Relaxed surfaces of ZnHf6N3 (P21/m)

Miller indices refer to the conventional cell with roughly a = 10.0 Å, b = 3.2 Å, c = 10.2 Å, beta = 108.2°. A slab's termination, or an adsorbate's site, needn't be the most stable one. Unless it was free, the lattice is the bulk crystal's, which may come from another functional.

A (20-1) slab (24 Hf, 12 N and 4 Zn atoms), relaxed in RPBE:
40
Lattice="3.2234 0 0 0 19.779 0 0 0 23.5047" pbc="T T F"
Zn 2.418 3.631 7.557
Hf 0.806 12.217 7.582
Hf 2.418 15.028 7.935
N 2.418 19.44 8.123
Hf 0.806 1.143 8.218
N 2.418 7.424 8.32
Hf 0.806 8.993 8.273
Hf 0.806 17.854 8.432
Hf 0.806 5.937 8.49
N 2.418 12.952 8.868
N 0.806 15.745 9.29
Hf 2.418 10.944 9.983
Hf 0.806 13.691 10.241
Hf 2.418 3.011 10.29
N 0.806 1.485 10.378
N 0.806 9.408 10.478
Hf 2.418 19.582 10.548
Hf 2.418 7.858 10.791
Hf 2.418 16.358 10.83
Zn 0.806 5.42 11.161
Zn 2.418 12.466 12.344
Hf 0.806 1.528 12.675
Hf 0.806 10.028 12.714
N 2.418 8.477 13.027
Hf 0.806 18.083 12.957
N 2.418 16.4 13.127
Hf 0.806 14.874 13.214
Hf 2.418 4.195 13.264
Hf 0.806 6.942 13.522
N 2.418 2.141 14.214
N 0.806 4.934 14.637
Hf 2.418 11.948 15.014
Hf 2.418 0.032 15.072
Hf 2.418 8.893 15.232
N 0.806 10.461 15.185
Hf 2.418 16.743 15.287
N 0.806 18.225 15.382
Hf 0.806 2.858 15.57
Hf 2.418 5.669 15.922
Zn 0.806 14.255 15.948

A (20-1) slab with H added as an adsorbate (1 H, 48 Hf, 24 N and 8 Zn atoms), relaxed in RPBE with the first 40 atoms held:
81
Lattice="6.4469 0 0 0 19.779 0 0 0 23.5047" pbc="T T F"
Zn 2.418 3.631 6.307
Zn 5.641 3.631 6.307
Hf 0.806 12.217 6.332
Hf 4.029 12.217 6.332
Hf 2.418 15.028 6.685
Hf 5.641 15.028 6.685
N 2.418 19.44 6.873
N 5.641 19.44 6.873
Hf 0.806 1.143 6.968
Hf 4.029 1.143 6.968
Hf 0.806 8.993 7.023
Hf 4.029 8.993 7.023
N 2.418 7.424 7.07
N 5.641 7.424 7.07
Hf 0.806 5.937 7.24
Hf 4.029 5.937 7.24
Hf 0.806 17.854 7.182
Hf 4.029 17.854 7.182
N 2.418 12.952 7.618
N 5.641 12.952 7.618
N 0.806 15.745 8.04
N 4.029 15.745 8.04
Hf 2.418 10.944 8.733
Hf 5.641 10.944 8.733
Hf 2.418 3.011 9.04
Hf 5.641 3.011 9.04
Hf 0.806 13.691 8.991
Hf 4.029 13.691 8.991
N 0.806 1.485 9.128
N 4.029 1.485 9.128
N 0.806 9.408 9.228
N 4.029 9.408 9.228
Hf 2.418 19.582 9.298
Hf 5.641 19.582 9.298
Hf 2.418 7.858 9.541
Hf 5.641 7.858 9.541
Hf 2.418 16.358 9.58
Hf 5.641 16.358 9.58
Zn 0.806 5.42 9.911
Zn 4.029 5.42 9.911
Zn 2.413 12.465 11.089
Zn 5.645 12.465 11.089
Hf 0.806 1.513 11.425
Hf 4.029 1.508 11.445
Hf 0.806 10.032 11.463
Hf 4.029 10.034 11.463
Hf 0.806 18.098 11.727
Hf 4.029 18.076 11.693
N 2.418 8.481 11.772
N 5.641 8.481 11.772
N 2.417 16.404 11.877
N 5.641 16.404 11.877
Hf 2.414 4.19 12.008
Hf 5.645 4.19 12.008
Hf 0.806 14.872 11.964
Hf 4.029 14.866 11.965
Hf 0.806 6.944 12.269
Hf 4.029 6.941 12.269
N 2.411 2.125 12.983
N 5.648 2.125 12.983
N 4.029 4.939 13.38
N 0.806 4.962 13.383
Hf 2.417 11.954 13.76
Hf 5.641 11.954 13.76
Hf 2.42 0.028 13.871
Hf 5.638 0.028 13.871
N 0.806 10.467 13.939
N 4.029 10.47 13.929
Hf 2.419 8.903 13.975
Hf 5.64 8.903 13.975
Hf 2.42 16.735 14.033
Hf 5.638 16.735 14.033
N 0.806 18.19 14.147
N 4.029 18.228 14.113
Hf 0.806 2.873 14.304
Hf 4.029 2.883 14.315
Hf 2.418 5.67 14.664
Hf 5.641 5.67 14.664
Zn 0.806 14.251 14.695
Zn 4.029 14.25 14.7
H 0.806 0.938 14.946

A (20-1) slab with H added as an adsorbate (1 H, 48 Hf, 24 N and 8 Zn atoms), relaxed in RPBE with the first 40 atoms held:
81
Lattice="6.4469 0 0 0 19.779 0 0 0 23.5047" pbc="T T F"
Zn 2.418 3.631 6.307
Zn 5.641 3.631 6.307
Hf 0.806 12.217 6.332
Hf 4.029 12.217 6.332
Hf 2.418 15.028 6.685
Hf 5.641 15.028 6.685
N 2.418 19.44 6.873
N 5.641 19.44 6.873
Hf 0.806 1.143 6.968
Hf 4.029 1.143 6.968
Hf 0.806 8.993 7.023
Hf 4.029 8.993 7.023
N 2.418 7.424 7.07
N 5.641 7.424 7.07
Hf 0.806 5.937 7.24
Hf 4.029 5.937 7.24
Hf 0.806 17.854 7.182
Hf 4.029 17.854 7.182
N 2.418 12.952 7.618
N 5.641 12.952 7.618
N 0.806 15.745 8.04
N 4.029 15.745 8.04
Hf 2.418 10.944 8.733
Hf 5.641 10.944 8.733
Hf 2.418 3.011 9.04
Hf 5.641 3.011 9.04
Hf 0.806 13.691 8.991
Hf 4.029 13.691 8.991
N 0.806 1.485 9.128
N 4.029 1.485 9.128
N 0.806 9.408 9.228
N 4.029 9.408 9.228
Hf 2.418 19.582 9.298
Hf 5.641 19.582 9.298
Hf 2.418 7.858 9.541
Hf 5.641 7.858 9.541
Hf 2.418 16.358 9.58
Hf 5.641 16.358 9.58
Zn 0.806 5.42 9.911
Zn 4.029 5.42 9.911
Zn 2.418 12.467 11.087
Zn 5.641 12.467 11.087
Hf 0.806 1.525 11.428
Hf 4.029 1.525 11.428
Hf 0.805 10.037 11.461
Hf 4.03 10.037 11.461
Hf 0.808 18.083 11.71
Hf 4.027 18.083 11.71
N 2.418 8.48 11.763
N 5.641 8.471 11.77
N 2.418 16.396 11.876
N 5.641 16.4 11.877
Hf 2.418 4.194 12.001
Hf 5.641 4.192 12.014
Hf 0.806 14.87 11.966
Hf 4.029 14.87 11.966
Hf 0.811 6.934 12.277
Hf 4.025 6.934 12.277
N 2.418 2.146 12.98
N 5.641 2.113 12.95
N 0.816 4.918 13.41
N 4.02 4.918 13.41
Hf 2.418 0.023 13.828
Hf 5.641 0.03 13.826
Hf 2.418 11.965 13.761
Hf 5.641 11.954 13.76
N 0.803 10.477 13.939
N 4.032 10.477 13.939
Hf 2.418 8.927 13.957
Hf 5.641 8.901 13.971
Hf 2.418 16.738 14.037
Hf 5.641 16.743 14.037
N 0.808 18.222 14.136
N 4.028 18.222 14.136
Hf 0.792 2.849 14.307
Hf 4.043 2.849 14.307
Hf 2.418 5.713 14.661
Hf 5.641 5.675 14.673
Zn 0.802 14.26 14.702
Zn 4.033 14.26 14.702
H 2.418 3.692 15.382

A (20-1) slab with H added as an adsorbate (1 H, 48 Hf, 24 N and 8 Zn atoms), relaxed in RPBE with the first 40 atoms held:
81
Lattice="6.4469 0 0 0 19.779 0 0 0 23.5047" pbc="T T F"
Zn 2.418 3.631 6.307
Zn 5.641 3.631 6.307
Hf 0.806 12.217 6.332
Hf 4.029 12.217 6.332
Hf 2.418 15.028 6.685
Hf 5.641 15.028 6.685
N 2.418 19.44 6.873
N 5.641 19.44 6.873
Hf 0.806 1.143 6.968
Hf 4.029 1.143 6.968
Hf 0.806 8.993 7.023
Hf 4.029 8.993 7.023
N 2.418 7.424 7.07
N 5.641 7.424 7.07
Hf 0.806 5.937 7.24
Hf 4.029 5.937 7.24
Hf 0.806 17.854 7.182
Hf 4.029 17.854 7.182
N 2.418 12.952 7.618
N 5.641 12.952 7.618
N 0.806 15.745 8.04
N 4.029 15.745 8.04
Hf 2.418 10.944 8.733
Hf 5.641 10.944 8.733
Hf 2.418 3.011 9.04
Hf 5.641 3.011 9.04
Hf 0.806 13.691 8.991
Hf 4.029 13.691 8.991
N 0.806 1.485 9.128
N 4.029 1.485 9.128
N 0.806 9.408 9.228
N 4.029 9.408 9.228
Hf 2.418 19.582 9.298
Hf 5.641 19.582 9.298
Hf 2.418 7.858 9.541
Hf 5.641 7.858 9.541
Hf 2.418 16.358 9.58
Hf 5.641 16.358 9.58
Zn 0.806 5.42 9.911
Zn 4.029 5.42 9.911
Zn 2.422 12.465 11.086
Zn 5.636 12.465 11.086
Hf 0.806 1.522 11.415
Hf 4.029 1.527 11.425
Hf 4.029 10.025 11.447
Hf 0.806 10.034 11.456
Hf 0.806 18.079 11.706
Hf 4.029 18.082 11.705
N 2.415 8.471 11.77
N 5.643 8.471 11.77
N 2.418 16.397 11.876
N 5.641 16.397 11.876
Hf 2.417 4.197 12.017
Hf 5.642 4.197 12.017
Hf 0.806 14.867 11.965
Hf 4.029 14.869 11.966
Hf 0.806 6.94 12.291
Hf 4.029 6.924 12.294
N 2.419 2.144 12.964
N 5.64 2.144 12.964
N 0.806 4.914 13.411
N 4.029 4.918 13.393
Hf 2.415 0.025 13.82
Hf 5.643 0.025 13.82
Hf 2.417 11.964 13.755
Hf 5.641 11.964 13.755
N 0.806 10.477 13.919
N 4.029 10.478 13.93
Hf 2.422 8.909 13.954
Hf 5.637 8.91 13.954
Hf 2.418 16.739 14.036
Hf 5.641 16.739 14.036
N 0.806 18.22 14.129
N 4.029 18.223 14.132
Hf 0.806 2.802 14.31
Hf 4.029 2.878 14.326
Hf 2.38 5.67 14.709
Hf 5.678 5.67 14.709
Zn 0.806 14.259 14.704
Zn 4.029 14.259 14.702
H 0.806 5.716 15.995

A (20-1) slab with N added as an adsorbate (48 Hf, 25 N and 8 Zn atoms), relaxed in RPBE with the first 40 atoms held:
81
Lattice="6.4469 0 0 0 19.779 0 0 0 23.5047" pbc="T T F"
Zn 2.418 3.631 6.307
Zn 5.641 3.631 6.307
Hf 0.806 12.217 6.332
Hf 4.029 12.217 6.332
Hf 2.418 15.028 6.685
Hf 5.641 15.028 6.685
N 2.418 19.44 6.873
N 5.641 19.44 6.873
Hf 0.806 1.143 6.968
Hf 4.029 1.143 6.968
Hf 0.806 8.993 7.023
Hf 4.029 8.993 7.023
N 2.418 7.424 7.07
N 5.641 7.424 7.07
Hf 0.806 5.937 7.24
Hf 4.029 5.937 7.24
Hf 0.806 17.854 7.182
Hf 4.029 17.854 7.182
N 2.418 12.952 7.618
N 5.641 12.952 7.618
N 0.806 15.745 8.04
N 4.029 15.745 8.04
Hf 2.418 10.944 8.733
Hf 5.641 10.944 8.733
Hf 2.418 3.011 9.04
Hf 5.641 3.011 9.04
Hf 0.806 13.691 8.991
Hf 4.029 13.691 8.991
N 0.806 1.485 9.128
N 4.029 1.485 9.128
N 0.806 9.408 9.228
N 4.029 9.408 9.228
Hf 2.418 19.582 9.298
Hf 5.641 19.582 9.298
Hf 2.418 7.858 9.541
Hf 5.641 7.858 9.541
Hf 2.418 16.358 9.58
Hf 5.641 16.358 9.58
Zn 0.806 5.42 9.911
Zn 4.029 5.42 9.911
Zn 2.41 12.472 11.092
Zn 5.649 12.473 11.092
Hf 0.806 1.53 11.432
Hf 4.029 1.531 11.424
Hf 0.806 10.035 11.458
Hf 4.03 10.047 11.454
Hf 0.806 18.086 11.709
Hf 4.029 18.085 11.711
N 2.423 8.5 11.812
N 5.635 8.5 11.811
N 2.417 16.403 11.879
N 5.642 16.402 11.878
Hf 2.411 4.192 12.001
Hf 5.648 4.191 12.001
Hf 0.807 14.874 11.97
Hf 4.029 14.877 11.965
Hf 4.029 6.949 12.25
Hf 0.806 6.942 12.261
N 5.644 2.149 12.976
N 2.414 2.15 12.976
N 0.806 4.941 13.401
N 4.029 4.899 13.37
Hf 2.417 0.035 13.823
Hf 5.642 0.037 13.824
Hf 2.41 11.966 13.761
Hf 5.65 11.955 13.762
N 0.808 10.461 13.945
N 4.028 10.478 13.889
Hf 2.461 8.887 14.008
Hf 5.598 8.885 14.008
Hf 2.419 16.745 14.038
Hf 5.641 16.751 14.037
N 0.808 18.23 14.134
N 4.028 18.23 14.137
Hf 0.806 2.894 14.339
Hf 4.029 2.861 14.324
Hf 2.456 5.762 14.617
Hf 5.602 5.762 14.617
N 4.029 7.405 14.672
Zn 0.782 14.258 14.704
Zn 4.052 14.255 14.699

A (20-1) slab with O added as an adsorbate (48 Hf, 24 N, 1 O and 8 Zn atoms), relaxed in RPBE with the first 40 atoms held:
81
Lattice="6.4469 0 0 0 19.779 0 0 0 23.5047" pbc="T T F"
Zn 2.418 3.631 6.307
Zn 5.641 3.631 6.307
Hf 0.806 12.217 6.332
Hf 4.029 12.217 6.332
Hf 2.418 15.028 6.685
Hf 5.641 15.028 6.685
N 2.418 19.44 6.873
N 5.641 19.44 6.873
Hf 0.806 1.143 6.968
Hf 4.029 1.143 6.968
Hf 0.806 8.993 7.023
Hf 4.029 8.993 7.023
N 2.418 7.424 7.07
N 5.641 7.424 7.07
Hf 0.806 5.937 7.24
Hf 4.029 5.937 7.24
Hf 0.806 17.854 7.182
Hf 4.029 17.854 7.182
N 2.418 12.952 7.618
N 5.641 12.952 7.618
N 0.806 15.745 8.04
N 4.029 15.745 8.04
Hf 2.418 10.944 8.733
Hf 5.641 10.944 8.733
Hf 2.418 3.011 9.04
Hf 5.641 3.011 9.04
Hf 0.806 13.691 8.991
Hf 4.029 13.691 8.991
N 0.806 1.485 9.128
N 4.029 1.485 9.128
N 0.806 9.408 9.228
N 4.029 9.408 9.228
Hf 2.418 19.582 9.298
Hf 5.641 19.582 9.298
Hf 2.418 7.858 9.541
Hf 5.641 7.858 9.541
Hf 2.418 16.358 9.58
Hf 5.641 16.358 9.58
Zn 0.806 5.42 9.911
Zn 4.029 5.42 9.911
Zn 2.413 12.461 11.089
Zn 5.646 12.461 11.089
Hf 0.806 1.502 11.425
Hf 4.029 1.498 11.451
Hf 0.806 10.027 11.463
Hf 4.029 10.026 11.465
Hf 4.029 18.085 11.726
N 2.418 8.477 11.775
N 5.641 8.477 11.775
Hf 0.806 18.112 11.756
N 2.416 16.407 11.879
N 5.643 16.407 11.879
Hf 2.409 4.188 12.002
Hf 5.65 4.188 12.002
Hf 0.806 14.867 11.959
Hf 4.029 14.867 11.957
Hf 0.806 6.948 12.262
Hf 4.029 6.934 12.265
N 2.4 2.125 13.005
N 5.659 2.125 13.005
N 4.029 4.936 13.368
N 0.806 4.955 13.375
Hf 2.417 11.946 13.759
Hf 5.642 11.946 13.759
Hf 2.398 0.038 13.944
Hf 5.661 0.038 13.944
N 0.806 10.456 13.942
N 4.029 10.46 13.925
Hf 2.417 8.896 13.98
Hf 5.641 8.896 13.98
Hf 2.427 16.718 14.033
Hf 5.632 16.718 14.033
N 0.806 18.115 14.138
N 4.029 18.212 14.155
Hf 4.029 2.919 14.31
Hf 0.806 2.818 14.369
Hf 2.416 5.659 14.659
Hf 5.643 5.659 14.659
Zn 0.806 14.234 14.689
Zn 4.029 14.225 14.699
O 0.806 0.914 15.126

A (20-1) slab with O added as an adsorbate (48 Hf, 24 N, 1 O and 8 Zn atoms), relaxed in RPBE with the first 40 atoms held:
81
Lattice="6.4469 0 0 0 19.779 0 0 0 23.5047" pbc="T T F"
Zn 2.418 3.631 6.307
Zn 5.641 3.631 6.307
Hf 0.806 12.217 6.332
Hf 4.029 12.217 6.332
Hf 2.418 15.028 6.685
Hf 5.641 15.028 6.685
N 2.418 19.44 6.873
N 5.641 19.44 6.873
Hf 0.806 1.143 6.968
Hf 4.029 1.143 6.968
Hf 0.806 8.993 7.023
Hf 4.029 8.993 7.023
N 2.418 7.424 7.07
N 5.641 7.424 7.07
Hf 0.806 5.937 7.24
Hf 4.029 5.937 7.24
Hf 0.806 17.854 7.182
Hf 4.029 17.854 7.182
N 2.418 12.952 7.618
N 5.641 12.952 7.618
N 0.806 15.745 8.04
N 4.029 15.745 8.04
Hf 2.418 10.944 8.733
Hf 5.641 10.944 8.733
Hf 2.418 3.011 9.04
Hf 5.641 3.011 9.04
Hf 0.806 13.691 8.991
Hf 4.029 13.691 8.991
N 0.806 1.485 9.128
N 4.029 1.485 9.128
N 0.806 9.408 9.228
N 4.029 9.408 9.228
Hf 2.418 19.582 9.298
Hf 5.641 19.582 9.298
Hf 2.418 7.858 9.541
Hf 5.641 7.858 9.541
Hf 2.418 16.358 9.58
Hf 5.641 16.358 9.58
Zn 0.806 5.42 9.911
Zn 4.029 5.42 9.911
Zn 2.418 12.461 11.092
Zn 5.641 12.461 11.092
Hf 0.805 1.528 11.423
Hf 4.03 1.528 11.423
Hf 0.808 10.021 11.465
Hf 4.027 10.021 11.465
Hf 0.804 18.089 11.709
Hf 4.031 18.089 11.709
N 2.418 8.466 11.78
N 5.641 8.46 11.772
N 2.418 16.399 11.872
N 5.641 16.404 11.875
Hf 2.418 4.188 11.992
Hf 5.641 4.177 12.014
Hf 0.805 14.872 11.963
Hf 4.03 14.872 11.963
Hf 0.806 6.93 12.267
Hf 4.029 6.93 12.267
N 5.641 2.138 12.964
N 2.418 2.174 13.011
N 0.846 4.9 13.402
N 3.989 4.9 13.402
Hf 2.418 0.011 13.784
Hf 5.641 0.06 13.83
Hf 2.418 11.948 13.764
Hf 5.641 11.939 13.762
N 0.807 10.46 13.944
N 4.028 10.46 13.944
Hf 2.418 8.894 13.986
Hf 5.641 8.889 13.98
Hf 2.418 16.741 14.03
Hf 5.641 16.758 14.031
N 0.808 18.231 14.129
N 4.027 18.231 14.129
Hf 0.825 2.873 14.392
Hf 4.011 2.873 14.392
Hf 5.641 5.746 14.617
Zn 0.781 14.253 14.695
Zn 4.054 14.253 14.695
Hf 2.418 5.602 14.795
O 2.418 3.649 15.596

A (20-1) slab with O added as an adsorbate (48 Hf, 24 N, 1 O and 8 Zn atoms), relaxed in RPBE with the first 40 atoms held:
81
Lattice="6.4469 0 0 0 19.779 0 0 0 23.5047" pbc="T T F"
Zn 2.418 3.631 6.307
Zn 5.641 3.631 6.307
Hf 0.806 12.217 6.332
Hf 4.029 12.217 6.332
Hf 2.418 15.028 6.685
Hf 5.641 15.028 6.685
N 2.418 19.44 6.873
N 5.641 19.44 6.873
Hf 0.806 1.143 6.968
Hf 4.029 1.143 6.968
Hf 0.806 8.993 7.023
Hf 4.029 8.993 7.023
N 2.418 7.424 7.07
N 5.641 7.424 7.07
Hf 0.806 5.937 7.24
Hf 4.029 5.937 7.24
Hf 0.806 17.854 7.182
Hf 4.029 17.854 7.182
N 2.418 12.952 7.618
N 5.641 12.952 7.618
N 0.806 15.745 8.04
N 4.029 15.745 8.04
Hf 2.418 10.944 8.733
Hf 5.641 10.944 8.733
Hf 2.418 3.011 9.04
Hf 5.641 3.011 9.04
Hf 0.806 13.691 8.991
Hf 4.029 13.691 8.991
N 0.806 1.485 9.128
N 4.029 1.485 9.128
N 0.806 9.408 9.228
N 4.029 9.408 9.228
Hf 2.418 19.582 9.298
Hf 5.641 19.582 9.298
Hf 2.418 7.858 9.541
Hf 5.641 7.858 9.541
Hf 2.418 16.358 9.58
Hf 5.641 16.358 9.58
Zn 0.806 5.42 9.911
Zn 4.029 5.42 9.911
Zn 2.416 12.459 11.094
Zn 5.642 12.46 11.094
Hf 0.806 1.521 11.442
Hf 4.029 1.512 11.414
Hf 0.806 10.015 11.461
Hf 4.029 10.016 11.466
Hf 0.806 18.095 11.717
Hf 4.029 18.085 11.712
N 2.419 8.463 11.774
N 5.64 8.463 11.774
N 2.419 16.405 11.879
N 5.64 16.405 11.879
Hf 2.429 4.159 11.996
Hf 5.63 4.16 11.996
Hf 0.806 14.879 11.966
Hf 4.029 14.875 11.965
Hf 0.806 6.934 12.307
Hf 4.029 6.919 12.295
N 2.405 2.136 12.97
N 5.654 2.136 12.97
N 0.806 4.922 13.261
N 4.029 4.913 13.359
Hf 2.421 0.045 13.83
Hf 5.638 0.045 13.83
Hf 2.417 11.932 13.763
Hf 5.641 11.932 13.764
N 0.806 10.454 13.933
N 4.029 10.452 13.944
Hf 2.418 8.87 13.975
Hf 5.64 8.87 13.975
Hf 2.417 16.752 14.038
Hf 5.642 16.752 14.038
N 0.806 18.232 14.145
N 4.029 18.233 14.136
Hf 4.029 2.857 14.272
Hf 0.806 2.979 14.454
Hf 2.4 5.594 14.748
Hf 5.659 5.594 14.748
Zn 0.806 14.247 14.694
Zn 4.029 14.248 14.695
O 0.806 4.707 15.801

A (20-1) slab (24 Hf, 12 N and 4 Zn atoms), relaxed in r2SCAN:
40
Lattice="3.1904 0 0 0 19.5132 0 0 0 23.4077" pbc="T T F"
Zn 2.393 3.574 7.586
Hf 0.798 12.052 7.564
Hf 2.393 14.837 7.924
N 2.393 19.201 8.134
Hf 0.798 1.155 8.209
Hf 0.798 8.853 8.263
N 2.393 7.3 8.35
Hf 0.798 17.631 8.434
Hf 0.798 5.819 8.502
N 2.393 12.777 8.832
N 0.798 15.53 9.267
Hf 2.393 10.792 9.937
Hf 0.798 13.495 10.205
N 0.798 1.5 10.338
Hf 2.393 3.013 10.261
N 0.798 9.272 10.435
Hf 2.393 19.335 10.525
Hf 2.393 7.739 10.772
Hf 2.393 16.132 10.796
Zn 0.798 5.369 11.145
Zn 2.393 12.296 12.263
Hf 0.798 1.533 12.612
Hf 0.798 9.926 12.636
Hf 0.798 17.843 12.882
N 2.393 8.393 12.973
Hf 0.798 14.652 13.146
N 2.393 16.165 13.07
Hf 2.393 4.171 13.203
Hf 0.798 6.873 13.47
N 2.393 2.135 14.14
N 0.798 4.888 14.576
Hf 2.393 11.846 14.906
Hf 2.393 0.034 14.974
Hf 2.393 8.812 15.145
N 0.798 10.365 15.058
Hf 2.393 16.51 15.198
N 0.798 17.978 15.273
Hf 0.798 2.828 15.484
Hf 2.393 5.613 15.843
Zn 0.798 14.091 15.822

A (20-1) slab with H added as an adsorbate (1 H, 48 Hf, 24 N and 8 Zn atoms), relaxed in r2SCAN with the first 44 atoms held:
81
Lattice="6.3809 0 0 0 19.5132 0 0 0 23.4077" pbc="T T F"
Zn 2.393 3.574 6.336
Zn 5.583 3.574 6.336
Hf 0.798 12.052 6.314
Hf 3.988 12.052 6.314
Hf 2.393 14.837 6.674
Hf 5.583 14.837 6.674
N 2.393 19.201 6.884
N 5.583 19.201 6.884
Hf 0.798 1.155 6.959
Hf 3.988 1.155 6.959
Hf 0.798 8.853 7.013
Hf 3.988 8.853 7.013
N 2.393 7.3 7.1
N 5.583 7.3 7.1
Hf 0.798 17.631 7.184
Hf 3.988 17.631 7.184
Hf 0.798 5.819 7.252
Hf 3.988 5.819 7.252
N 2.393 12.777 7.582
N 5.583 12.777 7.582
N 0.798 15.53 8.017
N 3.988 15.53 8.017
Hf 2.393 10.792 8.687
Hf 5.583 10.792 8.687
Hf 2.393 3.013 9.011
Hf 5.583 3.013 9.011
Hf 0.798 13.495 8.955
Hf 3.988 13.495 8.955
N 0.798 1.5 9.088
N 3.988 1.5 9.088
N 0.798 9.272 9.185
N 3.988 9.272 9.185
Hf 2.393 19.335 9.275
Hf 5.583 19.335 9.275
Hf 2.393 7.739 9.522
Hf 5.583 7.739 9.522
Hf 2.393 16.132 9.546
Hf 5.583 16.132 9.546
Zn 0.798 5.369 9.895
Zn 3.988 5.369 9.895
Zn 2.393 12.296 11.013
Zn 5.583 12.296 11.013
Hf 0.798 1.533 11.362
Hf 3.988 1.533 11.362
Hf 0.798 9.932 11.385
Hf 3.988 9.931 11.385
Hf 3.99 17.838 11.613
Hf 0.796 17.862 11.648
N 2.393 8.398 11.718
N 5.583 8.4 11.72
N 2.393 16.173 11.816
N 5.584 16.169 11.822
Hf 2.389 4.172 11.947
Hf 5.587 4.173 11.948
Hf 3.989 14.647 11.896
Hf 0.797 14.651 11.897
Hf 0.797 6.878 12.218
Hf 3.989 6.874 12.219
N 2.387 2.125 12.908
N 5.59 2.125 12.909
N 0.798 4.922 13.321
N 3.988 4.899 13.319
Hf 2.393 11.831 13.654
Hf 5.583 11.871 13.658
Hf 2.398 0.041 13.758
Hf 5.58 0.034 13.76
N 0.791 10.371 13.812
N 3.995 10.373 13.804
Hf 2.394 8.814 13.889
Hf 5.582 8.829 13.889
Hf 2.395 16.518 13.941
Hf 5.581 16.495 13.947
N 0.791 17.947 14.031
N 3.995 17.986 13.996
Hf 0.798 2.857 14.218
Hf 3.989 2.859 14.224
Hf 2.393 5.62 14.589
Hf 5.584 5.62 14.589
Zn 0.887 14.091 14.568
Zn 3.9 14.096 14.573
H 0.8 0.931 14.823

A (20-1) slab with H added as an adsorbate (1 H, 48 Hf, 24 N and 8 Zn atoms), relaxed in r2SCAN with the first 44 atoms held:
81
Lattice="6.3809 0 0 0 19.5132 0 0 0 23.4077" pbc="T T F"
Zn 2.393 3.574 6.336
Zn 5.583 3.574 6.336
Hf 0.798 12.052 6.314
Hf 3.988 12.052 6.314
Hf 2.393 14.837 6.674
Hf 5.583 14.837 6.674
N 2.393 19.201 6.884
N 5.583 19.201 6.884
Hf 0.798 1.155 6.959
Hf 3.988 1.155 6.959
Hf 0.798 8.853 7.013
Hf 3.988 8.853 7.013
N 2.393 7.3 7.1
N 5.583 7.3 7.1
Hf 0.798 17.631 7.184
Hf 3.988 17.631 7.184
Hf 0.798 5.819 7.252
Hf 3.988 5.819 7.252
N 2.393 12.777 7.582
N 5.583 12.777 7.582
N 0.798 15.53 8.017
N 3.988 15.53 8.017
Hf 2.393 10.792 8.687
Hf 5.583 10.792 8.687
Hf 2.393 3.013 9.011
Hf 5.583 3.013 9.011
Hf 0.798 13.495 8.955
Hf 3.988 13.495 8.955
N 0.798 1.5 9.088
N 3.988 1.5 9.088
N 0.798 9.272 9.185
N 3.988 9.272 9.185
Hf 2.393 19.335 9.275
Hf 5.583 19.335 9.275
Hf 2.393 7.739 9.522
Hf 5.583 7.739 9.522
Hf 2.393 16.132 9.546
Hf 5.583 16.132 9.546
Zn 0.798 5.369 9.895
Zn 3.988 5.369 9.895
Zn 2.393 12.296 11.013
Zn 5.583 12.296 11.013
Hf 0.798 1.533 11.362
Hf 3.988 1.533 11.362
Hf 0.797 9.934 11.383
Hf 3.989 9.934 11.383
Hf 0.799 17.844 11.635
Hf 3.987 17.844 11.635
N 2.393 8.393 11.71
N 5.583 8.385 11.716
N 2.393 16.161 11.818
N 5.583 16.166 11.819
Hf 2.393 4.17 11.939
Hf 0.797 14.648 11.897
Hf 3.988 14.648 11.897
Hf 5.583 4.167 11.953
Hf 0.802 6.86 12.226
Hf 3.984 6.86 12.226
N 2.393 2.141 12.903
N 5.583 2.104 12.875
N 0.808 4.871 13.348
N 3.977 4.871 13.348
Hf 2.393 0.029 13.725
Hf 5.583 0.034 13.724
Hf 5.583 11.839 13.658
Hf 2.393 11.853 13.658
N 0.796 10.37 13.814
N 3.99 10.37 13.814
Hf 2.393 8.837 13.869
Hf 5.583 8.81 13.883
Hf 2.393 16.505 13.949
Hf 5.583 16.51 13.951
N 0.8 17.976 14.022
N 3.986 17.976 14.022
Hf 0.783 2.822 14.219
Hf 4.002 2.822 14.219
Hf 5.583 5.62 14.595
Hf 2.393 5.66 14.586
Zn 0.793 14.091 14.571
Zn 3.992 14.091 14.571
H 2.393 3.662 15.267
